Relaxed point defects in Al2Te2S (Cc)

Each is one defect in a periodic cell, named by the atoms that it adds and removes. Nearby atoms may have rearranged, and its site needn't be the most stable one. Unless it was free, the lattice is the bulk crystal's, which may come from another functional.

Al in place of one Te atom (Al21S10Te19, charge -1), relaxed in r2SCAN+rVV10:
50
Lattice="-8.1293 0 -6.7675 6.1058 -10.4791 -0.0115 -10.1882 -3.493 6.8021" pbc="T T T"
Al -2.151 -9.752 -4.246
Al -3.979 -6.646 -4.187
Al -8.276 -6.192 -4.248
Al -10.115 -3.121 -4.241
Te -4.373 -11.076 -3.603
Te -6.191 -0.784 -3.563
Te -6.276 -7.741 -3.474
S -8.286 -4.117 -3.528
Te -4.317 -4.098 -3.5
S -2.231 -7.717 -3.384
Al 0.228 -10.589 -0.981
Al -4.113 -11.228 -0.927
Al -10.29 -7.783 -0.85
Al 2.04 -7.79 -0.911
Al -4.272 -4.264 -0.851
Al 0.064 -3.97 -0.887
Al -12.135 -3.886 -0.885
Al -12.094 -10.856 -0.823
Al -6.068 -7.379 -0.836
S 2.207 -9.881 -0.32
S -10.352 -2.859 -0.185
Te -6.327 -9.886 -0.109
Te -0.197 -6.524 -0.132
Te -12.451 -6.407 -0.116
S -4.271 -6.336 -0.107
Te -8.302 -6.197 -0.085
Te -14.39 -2.774 -0.1
Te -2.175 -2.822 -0.117
Te -6.319 -2.713 -0.073
Al -2.002 -10.178 -0.011
S -10.319 -9.824 -0.032
Te -14.337 -9.719 -0.013
Al -8.044 -13.578 2.499
Al -1.833 -10.127 2.51
Al -6.191 -9.663 2.521
Al -8.09 -6.589 2.543
Al -12.355 -6.182 2.528
Al -6.196 -2.643 2.568
Te -4.2 -11.173 3.347
Te -8.368 -11.034 3.252
Te -10.357 -7.755 3.284
S -6.305 -7.611 3.312
Te -2.275 -7.584 3.281
Te -4.235 -4.294 3.261
S -12.363 -4.127 3.282
Te -8.385 -4.064 3.262
S -0.197 -11.195 3.585
Al -8.258 -4.34 5.9
S -8.326 -6.418 6.645
Te -4.245 -13.393 6.672

Al in place of one Te atom (Al21S10Te19, charge -3), loosely relaxed in r2SCAN+rVV10:
50
Lattice="-8.1293 0 -6.7675 6.1058 -10.4791 -0.0115 -10.1882 -3.493 6.8021" pbc="T T T"
Al -2.147 -9.76 -4.247
Al -3.997 -6.634 -4.242
Al -8.326 -6.23 -4.192
Al -10.077 -3.089 -4.21
Te -4.273 -11.099 -3.454
Te -6.262 -7.757 -3.474
S -2.199 -7.66 -3.519
S -8.265 -4.137 -3.52
Te -4.289 -4.109 -3.488
Te -6.255 -0.762 -3.449
Al -12.096 -10.862 -0.904
Al 1.941 -7.897 -0.879
Al -10.232 -7.812 -0.888
Al -5.997 -7.525 -0.811
Al -4.227 -4.38 -0.81
Al 0.12 -3.925 -0.823
Al -12.046 -3.833 -0.834
Al -3.633 -11.167 -0.636
Al -0.281 -10.56 -0.631
Al -2.278 -9.049 -0.345
S 1.902 -9.963 -0.242
S -4.122 -6.516 -0.194
Te -6.265 -10.017 -0.104
Te -14.39 -9.798 -0.072
Te -0.191 -6.454 -0.104
S -16.39 -6.377 -0.096
Te -12.366 -6.382 -0.093
Te -8.215 -6.285 -0.058
S -10.24 -2.87 -0.11
Te -6.279 -2.868 -0.113
Te -14.355 -2.774 -0.063
Te -2.165 -2.839 -0.089
S -10.371 -9.827 -0.001
Al -1.877 -10.237 1.849
Al -6.218 -9.729 2.506
Al -12.343 -6.188 2.546
Al -6.201 -2.654 2.498
Al -8.126 -13.622 2.572
Al -8.062 -6.615 2.569
Te -4.188 -11.167 3.286
Te -8.408 -11.073 3.284
S -0.376 -11.15 3.324
Te -10.338 -7.739 3.335
S -6.296 -7.671 3.321
Te -2.255 -7.652 3.294
Te -4.216 -4.241 3.306
S -12.395 -4.134 3.306
Te -8.362 -4.094 3.286
Al -8.235 -4.306 5.924
Te -4.261 -13.393 6.65

Al in place of one Te atom (Al21S10Te19, charge +2, atomic moments summing to 0.3 μB), loosely relaxed in r2SCAN+rVV10:
50
Lattice="-8.1293 0 -6.7675 6.1058 -10.4791 -0.0115 -10.1882 -3.493 6.8021" pbc="T T T"
Al -8.3 -6.217 -4.282
Al -2.233 -9.839 -4.225
Al -4.08 -6.732 -4.216
Al -10.056 -3.152 -4.172
Te -4.439 -11.104 -3.671
Te -6.346 -7.831 -3.514
S -8.24 -4.175 -3.482
Te -4.313 -4.235 -3.467
Te -6.295 -0.834 -3.514
S -2.307 -7.789 -3.273
Al -4.573 -0.918 -1.417
Al -4.166 -10.848 -1.006
Al -2.674 -8.573 -0.938
Al 1.949 -7.855 -0.897
Al -10.36 -7.564 -0.921
Al -6.187 -7.478 -0.893
Al 0.248 -3.939 -0.858
Al -4.03 -4.558 -0.845
Al -11.91 -3.629 -0.819
S -10.332 -9.853 -0.625
S -4.167 -6.731 -0.2
Te -0.223 -6.474 -0.169
Te -6.011 -2.914 -0.187
S -10.147 -2.478 -0.186
Te -12.334 -13.449 -0.076
Te -6.552 -9.92 -0.114
S -16.281 -6.383 -0.11
Te -8.286 -6.109 -0.114
Te -2.08 -2.962 -0.073
Te -14.313 -2.714 -0.106
Te -14.4 -9.723 -0.022
Te -12.393 -6.163 0.034
S 1.831 -9.82 0.051
Al -8.26 -13.532 2.467
Al -6.246 -9.639 2.493
Al -8.045 -6.551 2.515
Al -6.15 -2.648 2.507
Al -12.401 -6.243 2.69
Te -4.277 -11.301 3.211
S -0.077 -11.035 3.171
Te -2.381 -7.543 3.201
Te -8.348 -4.014 3.233
Te -8.412 -11.036 3.294
Te -10.308 -7.697 3.307
S -6.278 -7.599 3.301
Te -4.195 -4.237 3.38
Al -1.957 -10.099 3.782
S -12.911 -4.277 3.772
Al -4.183 -10.972 5.828
Al -8.139 -4.331 5.874

Al in place of one Te atom (Al21S10Te19, charge +4, atomic moments summing to 0.4 μB), loosely relaxed in r2SCAN+rVV10:
50
Lattice="-8.1293 0 -6.7675 6.1058 -10.4791 -0.0115 -10.1882 -3.493 6.8021" pbc="T T T"
Al -4.185 -6.571 -4.379
Al -10.081 -3.218 -4.217
Al -2.095 -9.802 -4.134
Al -8.337 -6.268 -4.14
S -2.283 -7.586 -3.576
Te -4.302 -11.12 -3.522
Te -6.306 -7.865 -3.549
S -8.253 -4.188 -3.483
Te -4.321 -4.086 -3.513
Te -6.151 -0.818 -3.469
Al -2.305 -6.268 -1.705
Al -4.589 -11.587 -1.004
Al 0.651 -11.191 -0.973
Al 2.016 -7.906 -1.004
Al -6.036 -7.459 -0.96
Al -12.251 -11.023 -0.883
Al -10.303 -7.698 -0.925
Al -4.201 -4.234 -0.869
Al -12.14 -4.038 -0.87
Al 0.125 -3.878 -0.855
S -10.235 -9.969 -0.575
S -4.128 -6.437 -0.222
Te -0.107 -6.473 -0.097
Te -8.214 -6.303 -0.065
S -10.33 -3.02 -0.079
Te -14.356 -2.829 -0.114
Te -2.158 -2.794 -0.072
Te -12.414 -13.471 0.039
Te -6.247 -9.903 -0.02
Te -12.465 -6.513 -0.046
S -16.397 -6.423 -0.01
Te -6.406 -2.953 -0.043
S 1.896 -9.814 0.096
Al -7.974 -13.622 2.474
Al -6.134 -9.704 2.643
Al -8.011 -6.653 2.597
Al -12.283 -6.194 2.583
Al -6.257 -2.734 2.648
Te -8.361 -11.103 3.208
S 0.003 -11.111 3.236
Te -2.373 -7.648 3.201
Te -4.187 -11.391 3.274
Te -10.317 -7.787 3.335
Te -4.231 -4.328 3.266
Te -8.439 -4.127 3.306
S -6.198 -7.636 3.35
S -12.389 -4.173 3.44
Al -1.873 -10.185 3.845
Al -8.241 -4.386 5.94
Te -6.286 -9.709 6.597

Al in place of one Te atom (Al21S10Te19, charge -2, atomic moments summing to 0.3 μB), relaxed in r2SCAN+rVV10:
50
Lattice="-8.1293 0 -6.7675 6.1058 -10.4791 -0.0115 -10.1882 -3.493 6.8021" pbc="T T T"
Al -2.143 -9.758 -4.248
Al -3.986 -6.644 -4.218
Al -8.305 -6.215 -4.237
Al -10.102 -3.11 -4.234
Te -4.35 -11.077 -3.583
Te -6.274 -7.743 -3.473
S -2.217 -7.695 -3.45
S -8.276 -4.13 -3.541
Te -4.299 -4.113 -3.485
Te -6.21 -0.794 -3.53
Al -3.993 -11.161 -0.862
Al -12.106 -10.858 -0.867
Al 0.067 -10.629 -0.854
Al 1.986 -7.854 -0.888
Al -12.091 -3.849 -0.861
Al -10.267 -7.788 -0.836
Al -6.043 -7.439 -0.82
Al -4.242 -4.339 -0.819
Al 0.107 -3.984 -0.846
S 2.121 -9.943 -0.301
Al -2.102 -9.66 -0.15
S -10.302 -2.824 -0.169
Te -6.363 -9.939 -0.121
Te -0.233 -6.538 -0.131
Te -12.409 -6.384 -0.088
S -4.205 -6.438 -0.136
Te -8.268 -6.221 -0.064
Te -2.155 -2.854 -0.11
Te -14.377 -2.777 -0.086
Te -6.282 -2.799 -0.099
Te -14.373 -9.754 -0.044
S -10.357 -9.828 -0.01
Al -1.846 -10.101 2.304
Al -8.076 -13.601 2.53
Al -6.206 -9.691 2.504
Al -6.205 -2.628 2.53
Al -8.071 -6.596 2.562
Al -12.349 -6.187 2.553
Te -4.188 -11.164 3.305
Te -8.379 -11.059 3.273
Te -10.34 -7.745 3.31
S -6.294 -7.64 3.316
Te -2.28 -7.584 3.326
Te -4.236 -4.258 3.284
S -12.371 -4.126 3.296
Te -8.374 -4.073 3.278
S -0.253 -11.159 3.489
Al -8.248 -4.333 5.916
Te -4.249 -13.393 6.659
S -8.284 -6.409 6.657
